Relaxed structures from a DFT study of an adlayer of acac on Al/Co-terminated CoAl(110)

They can include metastable forms and reference structures, such as a clean host or a free molecule. Learned potentials proposed many of the starting structures, and made any amorphous part.

A slab (Al32C5Co32H7O2), relaxed in rev-vdW-DF2 with the first 32 atoms held:
78
Lattice="9.8332 0 0 -3.2777 9.2708 0 0 0 25" pbc="T T F"
Al 0 0 6
Co 2.458 0 6
Al 4.917 0 6
Co 7.375 0 6
Co -0.819 2.318 6
Al 1.639 2.318 6
Co 4.097 2.318 6
Al 6.555 2.318 6
Al -1.639 4.635 6
Co 0.819 4.635 6
Al 3.278 4.635 6
Co 5.736 4.635 6
Co -2.458 6.953 6
Al 0 6.953 6
Co 2.458 6.953 6
Al 4.917 6.953 6
Co 0.819 1.159 8.007
Al 3.278 1.159 8.007
Co 5.736 1.159 8.007
Al 8.194 1.159 8.007
Al 0 3.477 8.007
Co 2.458 3.477 8.007
Al 4.917 3.477 8.007
Co 7.375 3.477 8.007
Co -0.819 5.794 8.007
Al 1.639 5.794 8.007
Co 4.097 5.794 8.007
Al 6.555 5.794 8.007
Al -1.639 8.112 8.007
Co 0.819 8.112 8.007
Al 3.278 8.112 8.007
Co 5.736 8.112 8.007
Co 2.466 0.007 10.036
Al 4.927 0 10.031
Co -0.794 2.302 10.022
Al 1.627 2.29 10.042
Co 4.085 2.337 10.02
Al 6.57 2.328 9.972
Co 5.735 4.638 9.986
Al 8.196 4.627 10.008
Al 3.286 4.65 10.02
Al 0.005 6.949 10.004
Co 7.361 6.937 9.964
Co 2.446 6.962 10.013
Al 4.911 6.951 9.992
Co 4.108 9.266 9.99
Al 6.553 9.261 10.022
Co 0.846 4.614 10.05
Co 5.86 1.211 11.885
Co 7.37 3.433 11.923
Co -0.843 5.818 11.899
Co 4.126 5.828 11.925
Co 5.702 8.055 11.922
Co 2.493 3.387 11.993
Al -1.682 8.066 11.992
Co 0.843 8.062 11.981
Co 0.847 1.098 12.086
Al 8.246 1.134 12.134
Al 3.457 1.174 12.101
Al 4.954 3.502 12.111
Al 6.565 5.75 12.14
Al 1.655 5.793 12.138
Al 3.286 8.131 12.149
Al -0.08 3.492 12.15
O 1.292 4.028 13.45
O 3.163 0.286 13.68
C 1.792 0.408 13.93
C 2.07 2.941 13.888
C 1.222 1.723 13.984
H 0.339 1.835 14.631
H -1.702 7.605 14.584
H 3.543 4.205 14.834
C -2.003 8.621 14.883
C 3.012 3.26 15.018
H 6.734 8.654 14.963
H 3.747 2.451 15.135
H -1.556 8.815 15.874
H 2.442 3.346 15.962

A slab (Al32C5Co32H7O2), relaxed in rev-vdW-DF2 with the first 32 atoms held:
78
Lattice="9.8332 0 0 -3.2777 9.2708 0 0 0 25" pbc="T T F"
Al 0 0 6
Co 2.458 0 6
Al 4.917 0 6
Co 7.375 0 6
Co -0.819 2.318 6
Al 1.639 2.318 6
Co 4.097 2.318 6
Al 6.555 2.318 6
Al -1.639 4.635 6
Co 0.819 4.635 6
Al 3.278 4.635 6
Co 5.736 4.635 6
Co -2.458 6.953 6
Al 0 6.953 6
Co 2.458 6.953 6
Al 4.917 6.953 6
Co 0.819 1.159 8.007
Al 3.278 1.159 8.007
Co 5.736 1.159 8.007
Al 8.194 1.159 8.007
Al 0 3.477 8.007
Co 2.458 3.477 8.007
Al 4.917 3.477 8.007
Co 7.375 3.477 8.007
Co -0.819 5.794 8.007
Al 1.639 5.794 8.007
Co 4.097 5.794 8.007
Al 6.555 5.794 8.007
Al -1.639 8.112 8.007
Co 0.819 8.112 8.007
Al 3.278 8.112 8.007
Co 5.736 8.112 8.007
Al -0.003 0.008 10.034
Co 2.441 0.005 9.994
Co -0.801 2.318 9.99
Al 1.651 2.324 10.041
Co 4.099 2.334 10.019
Al 6.567 2.313 9.997
Al -1.63 4.631 9.993
Co 0.835 4.621 10.005
Al 3.276 4.624 10.005
Co 5.715 4.63 10.02
Al -0.009 6.956 10.003
Co 2.472 6.95 10.006
Al 4.915 6.967 10.011
Co 7.351 6.974 10.021
Co 4.108 9.248 10.043
Al 1.625 9.269 9.991
Co 5.719 1.14 11.884
Co 7.404 3.478 11.913
Co -0.833 5.788 11.921
Co 0.79 8.13 11.921
Co 0.822 1.163 11.96
Co 2.477 3.577 12.017
Al 6.585 5.731 12.026
Co 4.051 5.81 11.951
Al 3.274 1.149 12.099
Al 8.181 1.204 12.071
Al 0.018 3.491 12.138
Al 1.578 5.869 12.062
Al -1.638 8.097 12.126
Co 5.724 8.057 12.065
Al 5 3.374 12.206
Al 3.186 8.137 12.198
O 3.804 3.872 13.613
O 4.456 8.288 13.643
C 3.747 5.264 13.843
C 5.053 5.923 13.76
C 5.371 7.349 13.988
H 5.88 5.266 14.105
H 1.755 5.259 14.72
C 2.764 5.657 14.916
H 2.695 6.749 15.012
H 6.594 8.777 15.034
H 7.175 7.088 15.143
C 6.281 7.728 15.123
H 3.107 5.237 15.878
H 5.746 7.596 16.081

A slab (Al32C5Co32H7O2), relaxed in rev-vdW-DF2 with the first 32 atoms held:
78
Lattice="9.8332 0 0 -3.2777 9.2708 0 0 0 25" pbc="T T F"
Al 0 0 6
Co 2.458 0 6
Al 4.917 0 6
Co 7.375 0 6
Co -0.819 2.318 6
Al 1.639 2.318 6
Co 4.097 2.318 6
Al 6.555 2.318 6
Al -1.639 4.635 6
Co 0.819 4.635 6
Al 3.278 4.635 6
Co 5.736 4.635 6
Co -2.458 6.953 6
Al 0 6.953 6
Co 2.458 6.953 6
Al 4.917 6.953 6
Co 0.819 1.159 8.007
Al 3.278 1.159 8.007
Co 5.736 1.159 8.007
Al 8.194 1.159 8.007
Al 0 3.477 8.007
Co 2.458 3.477 8.007
Al 4.917 3.477 8.007
Co 7.375 3.477 8.007
Co -0.819 5.794 8.007
Al 1.639 5.794 8.007
Co 4.097 5.794 8.007
Al 6.555 5.794 8.007
Al -1.639 8.112 8.007
Co 0.819 8.112 8.007
Al 3.278 8.112 8.007
Co 5.736 8.112 8.007
Al 4.929 0.006 10.017
Co 7.37 0.01 9.995
Al 9.82 0.014 10.002
Co -0.822 2.335 10.006
Al 1.634 2.309 9.983
Co 4.108 2.311 9.979
Al 6.561 2.325 10.008
Al -1.637 4.648 10.04
Al 3.281 4.635 9.989
Co 5.742 4.631 9.976
Al 4.903 6.962 9.988
Co 7.366 6.957 9.984
Co -0.797 9.251 10.011
Co 0.82 4.644 10.088
Al -0.02 6.919 10.052
Co 2.419 6.955 10.061
Co 0.807 1.201 11.915
Co 5.756 1.184 11.931
Co 2.535 3.391 11.864
Co 7.375 3.473 11.938
Co 4.111 5.783 11.88
Co 5.688 8.127 11.921
Co 0.739 8.133 11.991
Al 3.276 1.149 12.104
Al 4.932 3.479 12.13
Al 6.473 5.812 12.09
Co -1.023 5.902 12.105
Al 3.288 8.115 12.128
Al -1.754 8.189 12.062
Al 8.202 1.169 12.156
Al 0.036 3.501 12.186
Al 1.734 5.673 12.293
O 1.737 7.218 13.457
O 0.739 4.681 13.655
C -0.504 5.312 13.943
C 0.533 7.713 13.933
C -0.575 6.749 13.98
H -1.434 7.136 14.544
H 8.322 3.499 14.614
H 4.741 0.175 14.805
C -1.33 4.534 14.941
C 0.657 8.734 15.03
H 7.526 5.012 15.099
H 2.995 0.021 15.152
H -0.789 4.501 15.904
H 0.882 8.226 15.986

A slab (Al32C5Co32H7O2), relaxed in rev-vdW-DF2 with the first 32 atoms held:
78
Lattice="9.8332 0 0 -3.2777 9.2708 0 0 0 25" pbc="T T F"
Al 0 0 6
Co 2.458 0 6
Al 4.917 0 6
Co 7.375 0 6
Co -0.819 2.318 6
Al 1.639 2.318 6
Co 4.097 2.318 6
Al 6.555 2.318 6
Al -1.639 4.635 6
Co 0.819 4.635 6
Al 3.278 4.635 6
Co 5.736 4.635 6
Co -2.458 6.953 6
Al 0 6.953 6
Co 2.458 6.953 6
Al 4.917 6.953 6
Co 0.819 1.159 8.007
Al 3.278 1.159 8.007
Co 5.736 1.159 8.007
Al 8.194 1.159 8.007
Al 0 3.477 8.007
Co 2.458 3.477 8.007
Al 4.917 3.477 8.007
Co 7.375 3.477 8.007
Co -0.819 5.794 8.007
Al 1.639 5.794 8.007
Co 4.097 5.794 8.007
Al 6.555 5.794 8.007
Al -1.639 8.112 8.007
Co 0.819 8.112 8.007
Al 3.278 8.112 8.007
Co 5.736 8.112 8.007
Co 2.473 0.003 10.011
Co 7.379 0.007 9.976
Al 1.638 2.311 9.974
Al 6.544 2.326 10.02
Co 9.009 2.312 9.976
Co 0.798 4.644 9.978
Al 3.264 4.645 9.985
Co 7.377 6.938 10.011
Al -0.008 6.958 10.014
Co 2.443 6.97 9.978
Al 4.923 6.956 9.974
Al -3.255 9.255 10.005
Al 4.923 0.021 10.053
Co 4.106 2.334 10.085
Co 5.723 4.622 10.085
Al 8.176 4.621 10.053
Co 0.891 1.171 11.915
Co 2.345 3.521 11.855
Co -0.833 5.815 11.944
Co 4.017 5.887 11.855
Co 5.748 8.041 11.915
Co 0.795 8.117 11.944
Al 8.34 1.056 12.048
Co 5.919 1.112 12.05
Co 7.48 3.319 12.052
Al -0.003 3.471 12.109
Al 1.606 5.817 12.132
Al 3.282 8.117 12.109
Al 3.316 1.2 12.221
Al 6.529 5.744 12.221
Al -1.649 8.119 12.175
Al 4.738 3.603 12.297
O 4.264 2.267 13.622
O 5.835 4.498 13.624
C 5.428 1.501 13.909
C 6.706 2.215 13.879
C 6.949 3.659 13.909
H 7.49 1.662 14.414
H -1.676 5.231 14.77
H 1.074 9.108 14.773
C 5.203 0.494 15.008
C 7.823 4.21 15.007
H -1.118 3.583 15.151
H 2.814 9.134 15.152
H 4.987 1.024 15.953
H 7.252 4.237 15.953

A slab (Al32C5Co32H7O2), relaxed in rev-vdW-DF2 with the first 32 atoms held:
78
Lattice="9.8332 0 0 -3.2777 9.2708 0 0 0 25" pbc="T T F"
Al 0 0 6
Co 2.458 0 6
Al 4.917 0 6
Co 7.375 0 6
Co -0.819 2.318 6
Al 1.639 2.318 6
Co 4.097 2.318 6
Al 6.555 2.318 6
Al -1.639 4.635 6
Co 0.819 4.635 6
Al 3.278 4.635 6
Co 5.736 4.635 6
Co -2.458 6.953 6
Al 0 6.953 6
Co 2.458 6.953 6
Al 4.917 6.953 6
Co 0.819 1.159 8.007
Al 3.278 1.159 8.007
Co 5.736 1.159 8.007
Al 8.194 1.159 8.007
Al 0 3.477 8.007
Co 2.458 3.477 8.007
Al 4.917 3.477 8.007
Co 7.375 3.477 8.007
Co -0.819 5.794 8.007
Al 1.639 5.794 8.007
Co 4.097 5.794 8.007
Al 6.555 5.794 8.007
Al -1.639 8.112 8.007
Co 0.819 8.112 8.007
Al 3.278 8.112 8.007
Co 5.736 8.112 8.007
Co 2.453 0.016 9.982
Al 4.911 0 10.007
Al 1.623 2.317 9.994
Co 4.081 2.306 9.967
Al 6.552 2.317 10.016
Co 8.993 2.325 10.012
Al -1.632 4.636 10.034
Co 0.827 4.64 9.987
Al 3.274 4.634 10.016
Co 2.476 6.934 10.005
Al 4.918 6.943 10.036
Co 7.365 6.945 10.035
Al 0.009 6.973 9.97
Co 4.11 9.257 10.007
Al 6.552 9.269 10.039
Co 5.744 4.669 10.082
Co 0.834 1.203 11.941
Co 5.71 1.16 11.929
Co 2.409 3.444 11.915
Co -0.737 5.878 11.876
Co 0.798 8.1 11.925
Al 4.841 3.436 11.961
Co 7.409 3.43 11.989
Co 5.639 8.1 11.99
Al 8.195 1.142 12.115
Al 0.005 3.511 12.116
Al 1.645 5.796 12.12
Co 4.077 5.829 12.11
Al 3.184 8.141 12.07
Al -1.616 8.171 12.077
Al 3.276 1.142 12.152
Al 6.744 5.813 12.268
O 6.017 6.99 13.611
O 6.835 4.484 13.704
C 4.727 6.543 13.881
C 4.568 5.072 14.055
C 5.688 4.224 14.293
H 3.654 4.771 14.575
H 4.06 8.444 14.688
H 6.244 2.241 14.872
C 4.029 7.373 14.941
H 2.98 7.071 15.062
C 5.638 3.078 15.249
H 4.607 2.737 15.417
H 4.555 7.239 15.903
H 6.06 3.404 16.216

A slab (Al32C10Co32H14O4), relaxed in rev-vdW-DF2 with the first 32 atoms held:
92
Lattice="9.8332 0 0 -3.2777 9.2708 0 0 0 25" pbc="T T F"
Al 0 0 6
Co 2.458 0 6
Al 4.917 0 6
Co 7.375 0 6
Co -0.819 2.318 6
Al 1.639 2.318 6
Co 4.097 2.318 6
Al 6.555 2.318 6
Al -1.639 4.635 6
Co 0.819 4.635 6
Al 3.278 4.635 6
Co 5.736 4.635 6
Co -2.458 6.953 6
Al 0 6.953 6
Co 2.458 6.953 6
Al 4.917 6.953 6
Co 0.819 1.159 8.007
Al 3.278 1.159 8.007
Co 5.736 1.159 8.007
Al 8.194 1.159 8.007
Al 0 3.477 8.007
Co 2.458 3.477 8.007
Al 4.917 3.477 8.007
Co 7.375 3.477 8.007
Co -0.819 5.794 8.007
Al 1.639 5.794 8.007
Co 4.097 5.794 8.007
Al 6.555 5.794 8.007
Al -1.639 8.112 8.007
Co 0.819 8.112 8.007
Al 3.278 8.112 8.007
Co 5.736 8.112 8.007
Co 2.475 0.01 10.04
Co 7.391 0.01 10.039
Co -0.821 2.319 10.04
Al 1.635 2.296 10.016
Co 4.096 2.318 10.04
Al 6.552 2.297 10.016
Al -1.627 4.647 9.993
Co 0.851 4.617 10.032
Al 3.29 4.647 9.994
Co 5.768 4.617 10.032
Co 2.441 6.947 9.967
Co 7.358 6.947 9.967
Al 0.001 6.951 9.975
Al 4.918 6.951 9.975
Al -3.269 9.268 10.026
Al 1.647 9.268 10.026
Co -0.831 5.852 11.874
Co 4.085 5.852 11.874
Co 0.823 8.02 11.934
Co 5.74 8.021 11.934
Co 0.927 1.123 12.029
Co 5.843 1.123 12.029
Co 2.497 3.395 11.985
Co 7.414 3.396 11.985
Al -1.663 8.079 12.017
Al 3.253 8.079 12.016
Al -0.052 3.5 12.063
Al 4.864 3.501 12.063
Al 1.656 5.782 12.13
Al 6.573 5.783 12.13
Al 3.447 1.135 12.152
Al 8.364 1.135 12.152
O 1.229 4.128 13.378
O 6.145 4.128 13.378
O 3.119 0.453 13.827
O 8.035 0.454 13.827
C 1.135 1.829 13.937
C 6.051 1.83 13.936
C 1.995 3.043 13.874
C 6.912 3.043 13.874
C 1.743 0.531 13.97
C 6.659 0.531 13.969
H 0.217 1.931 14.532
H 5.133 1.932 14.531
H -1.738 7.74 14.648
H 3.177 7.74 14.645
H -1.461 4.287 14.884
H 3.455 4.285 14.885
C -2.095 8.751 14.904
H 1.723 8.763 14.91
C 2.821 8.751 14.902
H 6.64 8.761 14.911
C 2.816 3.412 15.081
C 7.732 3.413 15.081
H 3.44 2.561 15.386
H 8.356 2.563 15.387
H 2.137 3.648 15.923
H 7.053 3.651 15.922
H -1.717 8.977 15.919
H 3.199 8.976 15.917

A slab (Al32C10Co32H14O4), relaxed in rev-vdW-DF2 with the first 32 atoms held:
92
Lattice="9.8332 0 0 -3.2777 9.2708 0 0 0 25" pbc="T T F"
Al 0 0 6
Co 2.458 0 6
Al 4.917 0 6
Co 7.375 0 6
Co -0.819 2.318 6
Al 1.639 2.318 6
Co 4.097 2.318 6
Al 6.555 2.318 6
Al -1.639 4.635 6
Co 0.819 4.635 6
Al 3.278 4.635 6
Co 5.736 4.635 6
Co -2.458 6.953 6
Al 0 6.953 6
Co 2.458 6.953 6
Al 4.917 6.953 6
Co 0.819 1.159 8.007
Al 3.278 1.159 8.007
Co 5.736 1.159 8.007
Al 8.194 1.159 8.007
Al 0 3.477 8.007
Co 2.458 3.477 8.007
Al 4.917 3.477 8.007
Co 7.375 3.477 8.007
Co -0.819 5.794 8.007
Al 1.639 5.794 8.007
Co 4.097 5.794 8.007
Al 6.555 5.794 8.007
Al -1.639 8.112 8.007
Co 0.819 8.112 8.007
Al 3.278 8.112 8.007
Co 5.736 8.112 8.007
Al -0.006 0.02 9.993
Al 1.637 2.316 9.971
Co 4.077 2.291 9.975
Al 6.567 2.312 10.001
Co 9.004 2.336 10.01
Al -1.624 4.639 10.049
Co 0.817 4.639 10.031
Al 3.297 4.614 9.988
Co 5.756 4.631 10.014
Co 2.483 6.944 10.011
Al 4.917 6.928 10
Co -2.442 6.969 10.044
Al 0.017 6.951 10.032
Co -0.801 9.246 10.017
Al 1.647 9.251 10.026
Co 4.124 9.257 10.034
Co 0.838 1.209 11.874
Co 5.736 1.189 11.904
Co 2.504 3.378 11.898
Al 4.907 3.414 11.977
Co 7.403 3.422 12.001
Al 1.824 5.722 11.993
Co 4.189 5.718 12.01
Al 6.658 5.783 12.028
Co 5.722 8.028 11.962
Al -1.742 8.236 12.05
Al 3.317 1.085 12.084
Al 8.224 1.166 12.136
Al 0.017 3.474 12.131
Co -0.734 5.821 12.057
Co 0.891 7.96 12.107
Al 3.241 8.13 12.064
O 1.315 4.268 13.414
O 4.508 8.643 13.416
O -1.3 7.247 13.508
O 6.465 4.921 13.644
C 0.314 5.317 13.701
C 0.963 6.7 13.814
C 5.081 5.021 13.864
C 4.485 6.327 13.918
C 5.308 7.567 13.86
C -0.017 7.754 13.869
H 1.806 6.788 14.519
H 4.913 2.952 14.551
H 3.615 6.403 14.589
H 2.565 0.318 14.788
H -0.869 3.893 14.833
C 4.567 3.964 14.822
H 3.469 3.962 14.867
H 6.68 8.858 14.916
C -0.418 4.89 14.96
C -0.051 8.736 15.01
C 6.13 7.919 15.07
H -1.222 5.593 15.204
H 0.96 9.122 15.203
H 6.846 7.117 15.289
H 4.98 4.192 15.822
H 0.306 4.844 15.794
H 5.452 8.037 15.936
H -0.429 8.242 15.924

A slab (Al32C15Co32H21O6), relaxed in rev-vdW-DF2 with the first 32 atoms held:
106
Lattice="9.8332 0 0 -3.2777 9.2708 0 0 0 25" pbc="T T F"
Al 0 0 6
Co 2.458 0 6
Al 4.917 0 6
Co 7.375 0 6
Co -0.819 2.318 6
Al 1.639 2.318 6
Co 4.097 2.318 6
Al 6.555 2.318 6
Al -1.639 4.635 6
Co 0.819 4.635 6
Al 3.278 4.635 6
Co 5.736 4.635 6
Co -2.458 6.953 6
Al 0 6.953 6
Co 2.458 6.953 6
Al 4.917 6.953 6
Co 0.819 1.159 8.007
Al 3.278 1.159 8.007
Co 5.736 1.159 8.007
Al 8.194 1.159 8.007
Al 0 3.477 8.007
Co 2.458 3.477 8.007
Al 4.917 3.477 8.007
Co 7.375 3.477 8.007
Co -0.819 5.794 8.007
Al 1.639 5.794 8.007
Co 4.097 5.794 8.007
Al 6.555 5.794 8.007
Al -1.639 8.112 8.007
Co 0.819 8.112 8.007
Al 3.278 8.112 8.007
Co 5.736 8.112 8.007
Co 2.479 0.011 10.05
Co 4.083 2.329 10.001
Al 6.554 2.299 9.999
Co 5.753 4.64 9.987
Al 8.2 4.584 10.009
Al 3.281 4.666 9.957
Co -2.409 6.914 10.011
Al 0.025 6.949 10.016
Al 4.936 6.967 9.966
Al -3.252 9.265 9.99
Al 1.626 9.262 9.997
Co 4.081 9.268 9.963
Co -0.797 2.302 10.074
Al 1.631 2.302 10.055
Co 0.81 4.637 10.097
Co 2.461 6.94 10.063
Co 2.623 3.575 11.844
Co 5.74 8.143 11.846
Co 5.77 1.046 11.934
Co 4.245 5.79 11.947
Al 8.158 1.096 12.005
Co 7.372 3.393 12.027
Al 5.005 3.492 11.98
Co -0.783 5.622 11.994
Al 6.551 5.766 12.002
Al -1.599 8.012 12.018
Co 0.819 8.143 12.038
Al 3.315 8.109 12.027
Al 3.373 1.331 12.103
Co 0.761 0.906 12.164
Al 0.118 3.411 12.189
Al 1.643 5.84 12.269
O 3.173 6.685 13.328
O -2.055 6.364 13.359
O 2.103 1.433 13.472
O 1.877 4.38 13.545
O 4.625 1.048 13.573
C -0.261 8.497 13.745
O -0.371 2.641 13.795
C 1.808 0.154 13.862
C 8.083 2.77 13.918
C 7.53 4.092 13.9
C -1.359 5.233 13.855
C 1.104 8.988 13.898
C 4.242 6.03 13.991
H 5.493 7.82 14.014
H -0.427 7.603 14.338
H 6.623 4.249 14.508
H 7.803 0.754 14.686
C 2.66 4.218 14.659
C 5.167 6.997 14.688
C 3.793 4.941 14.838
H 6.404 1.84 14.918
C 7.5 1.788 14.906
H 0.346 6.037 15.005
H 6.066 6.479 15.044
H 2.961 8.704 14.977
C -0.56 5.433 15.126
C 1.888 8.531 15.103
C 1.081 0.028 15.178
H 0.205 0.685 15.207
H 1.734 7.466 15.317
H -2.503 8.26 15.345
H 1.227 2.806 15.398
H -0.244 4.447 15.488
H 4.663 7.444 15.566
C 2.185 3.24 15.694
H 4.39 4.73 15.73
H 2.917 2.424 15.804
H 7.893 2.043 15.909
H -1.201 5.895 15.901
H 1.767 0.313 15.998
H 1.552 9.117 15.979
H 2.082 3.736 16.673

A slab (Al32C15Co32H21O6), relaxed in rev-vdW-DF2 with the first 32 atoms held:
106
Lattice="9.8332 0 0 -3.2777 9.2708 0 0 0 25" pbc="T T F"
Al 0 0 6
Co 2.458 0 6
Al 4.917 0 6
Co 7.375 0 6
Co -0.819 2.318 6
Al 1.639 2.318 6
Co 4.097 2.318 6
Al 6.555 2.318 6
Al -1.639 4.635 6
Co 0.819 4.635 6
Al 3.278 4.635 6
Co 5.736 4.635 6
Co -2.458 6.953 6
Al 0 6.953 6
Co 2.458 6.953 6
Al 4.917 6.953 6
Co 0.819 1.159 8.007
Al 3.278 1.159 8.007
Co 5.736 1.159 8.007
Al 8.194 1.159 8.007
Al 0 3.477 8.007
Co 2.458 3.477 8.007
Al 4.917 3.477 8.007
Co 7.375 3.477 8.007
Co -0.819 5.794 8.007
Al 1.639 5.794 8.007
Co 4.097 5.794 8.007
Al 6.555 5.794 8.007
Al -1.639 8.112 8.007
Co 0.819 8.112 8.007
Al 3.278 8.112 8.007
Co 5.736 8.112 8.007
Al 0.016 0.002 10.024
Co 2.481 0.024 10.036
Co -0.818 2.316 10.033
Al 1.637 2.301 10.005
Co 4.101 2.314 10.041
Al 6.555 2.293 10.012
Co 0.835 4.631 10.029
Co 5.778 4.615 10.023
Al -1.643 4.658 10.045
Al 3.3 4.652 9.974
Al -0.025 6.937 10.006
Co 2.435 6.943 9.953
Al 4.926 6.936 9.968
Co 7.355 6.939 9.994
Al 1.645 9.26 10.001
Co 4.117 9.266 10.03
Co 2.534 3.426 11.941
Co 4.13 5.826 11.86
Co 5.788 7.948 11.917
Co 0.831 8.038 11.906
Co 5.824 1.058 11.993
Co 7.437 3.315 11.995
Al -0.022 3.484 12.044
Al 4.906 3.522 12.042
Co -0.879 5.824 12.016
Al 3.285 8.044 11.991
Al -1.669 8.119 11.976
Al 8.376 1.078 12.122
Co 0.941 1.185 12.052
Al 1.669 5.811 12.071
Al 3.452 1.14 12.175
Al 6.236 5.931 13.213
O 1.289 4.285 13.305
O 6.195 3.983 13.419
O 7.997 0.277 13.743
C 2.079 3.215 13.827
C 6.607 0.362 13.876
O 3.092 0.579 13.892
C 6.014 1.675 13.885
C 1.176 2.045 13.921
C 6.933 2.834 13.853
O -1.769 5.897 13.913
C 1.723 0.734 14.005
H 5.115 1.784 14.508
H 0.267 2.207 14.517
H 0.467 6.89 14.646
H 3.097 7.583 14.621
H -1.941 8.029 14.72
H 3.499 4.512 14.819
O 5.548 6.173 14.931
C 2.782 8.613 14.855
H 1.687 8.677 14.9
C 2.907 3.607 15.022
H -1.244 3.701 14.999
C -2.2 9.056 14.966
H 6.539 9.15 14.967
C 7.761 2.994 15.103
C -1.394 6.034 15.163
H 3.583 2.782 15.29
H 0.594 5.251 15.273
H 8.172 2.008 15.359
C 0.06 6.204 15.411
H 7.118 3.324 15.94
H 2.249 3.789 15.895
H 3.2 8.863 15.85
H -1.8 9.261 15.979
C 6.138 6.135 16.079
C 7.525 6.069 16.227
H 0.258 6.591 16.419
H 4.531 5.355 17.248
H -1.894 6.13 17.233
H 4.622 7.121 17.21
C 5.231 6.206 17.272
H 5.783 6.196 18.22

A slab (Al32C15Co32H21O6), relaxed in rev-vdW-DF2 with the first 32 atoms held:
106
Lattice="9.8332 0 0 -3.2777 9.2708 0 0 0 25" pbc="T T F"
Al 0 0 6
Co 2.458 0 6
Al 4.917 0 6
Co 7.375 0 6
Co -0.819 2.318 6
Al 1.639 2.318 6
Co 4.097 2.318 6
Al 6.555 2.318 6
Al -1.639 4.635 6
Co 0.819 4.635 6
Al 3.278 4.635 6
Co 5.736 4.635 6
Co -2.458 6.953 6
Al 0 6.953 6
Co 2.458 6.953 6
Al 4.917 6.953 6
Co 0.819 1.159 8.007
Al 3.278 1.159 8.007
Co 5.736 1.159 8.007
Al 8.194 1.159 8.007
Al 0 3.477 8.007
Co 2.458 3.477 8.007
Al 4.917 3.477 8.007
Co 7.375 3.477 8.007
Co -0.819 5.794 8.007
Al 1.639 5.794 8.007
Co 4.097 5.794 8.007
Al 6.555 5.794 8.007
Al -1.639 8.112 8.007
Co 0.819 8.112 8.007
Al 3.278 8.112 8.007
Co 5.736 8.112 8.007
Co 2.466 0.003 9.972
Al 1.644 2.319 10.006
Co 4.108 2.322 10.02
Al 6.56 2.288 10.028
Co 5.786 4.618 10.009
Al -1.629 4.651 10.041
Al 3.305 4.654 9.989
Al -0.015 6.934 10.008
Co 2.442 6.947 9.96
Al 4.923 6.932 9.966
Co 7.366 6.935 9.997
Al 1.644 9.265 9.994
Al 6.557 9.262 9.992
Co 7.382 0 10.056
Co -0.818 2.317 10.089
Co 0.836 4.617 10.062
Co 0.967 1.06 11.886
Co 4.137 5.858 11.879
Co 5.809 7.956 11.883
Co 0.829 8.094 11.901
Al 3.346 1.12 12.045
Co 7.463 3.337 11.992
Co 2.62 3.451 11.975
Al 4.96 3.521 12.016
Co -0.809 5.758 12.009
Al -1.614 8.081 12.006
Al 3.283 8.072 12.021
Co 5.73 1.1 12.063
Al 1.658 5.83 12.058
Al 8.344 1.067 12.202
Al 0.055 3.445 12.211
Al 6.352 6.044 13.19
O 1.477 4.291 13.339
O 6.241 4.128 13.37
O 0.173 1.981 13.484
O 7.845 0.319 13.816
C 6.478 0.507 13.948
C 5.976 1.855 13.917
C 6.95 2.972 13.86
O -1.654 6.038 13.873
C 2.518 3.618 14.033
H 3.64 5.462 14.191
C 1.006 1.682 14.529
H 5.075 2.044 14.524
H 0.727 6.802 14.489
H 2.845 7.777 14.743
H -2.947 8.938 14.701
C 2.099 2.45 14.784
C 3.39 4.575 14.8
O 5.716 6.402 14.908
C 2.577 8.825 14.946
H -1.195 3.833 14.954
H 1.483 8.926 14.953
C 7.769 3.185 15.107
H 4.334 4.105 15.106
C -1.239 6.294 15.094
H 0.596 5.246 15.318
C 0.225 6.284 15.326
C 0.615 0.506 15.355
H 8.132 2.205 15.439
H 2.745 2.152 15.614
H 2.87 4.916 15.719
H 7.136 3.612 15.907
H 1.444 0.203 16.007
H 9.566 0.728 15.978
C 6.326 6.606 16.024
H 2.969 9.08 15.95
C -2.117 6.553 16.15
H 0.489 6.752 16.284
H 4.875 7.849 16.959
H -1.676 6.753 17.125
C 5.448 6.938 17.193
H 4.713 6.132 17.346
H 6.019 7.091 18.116
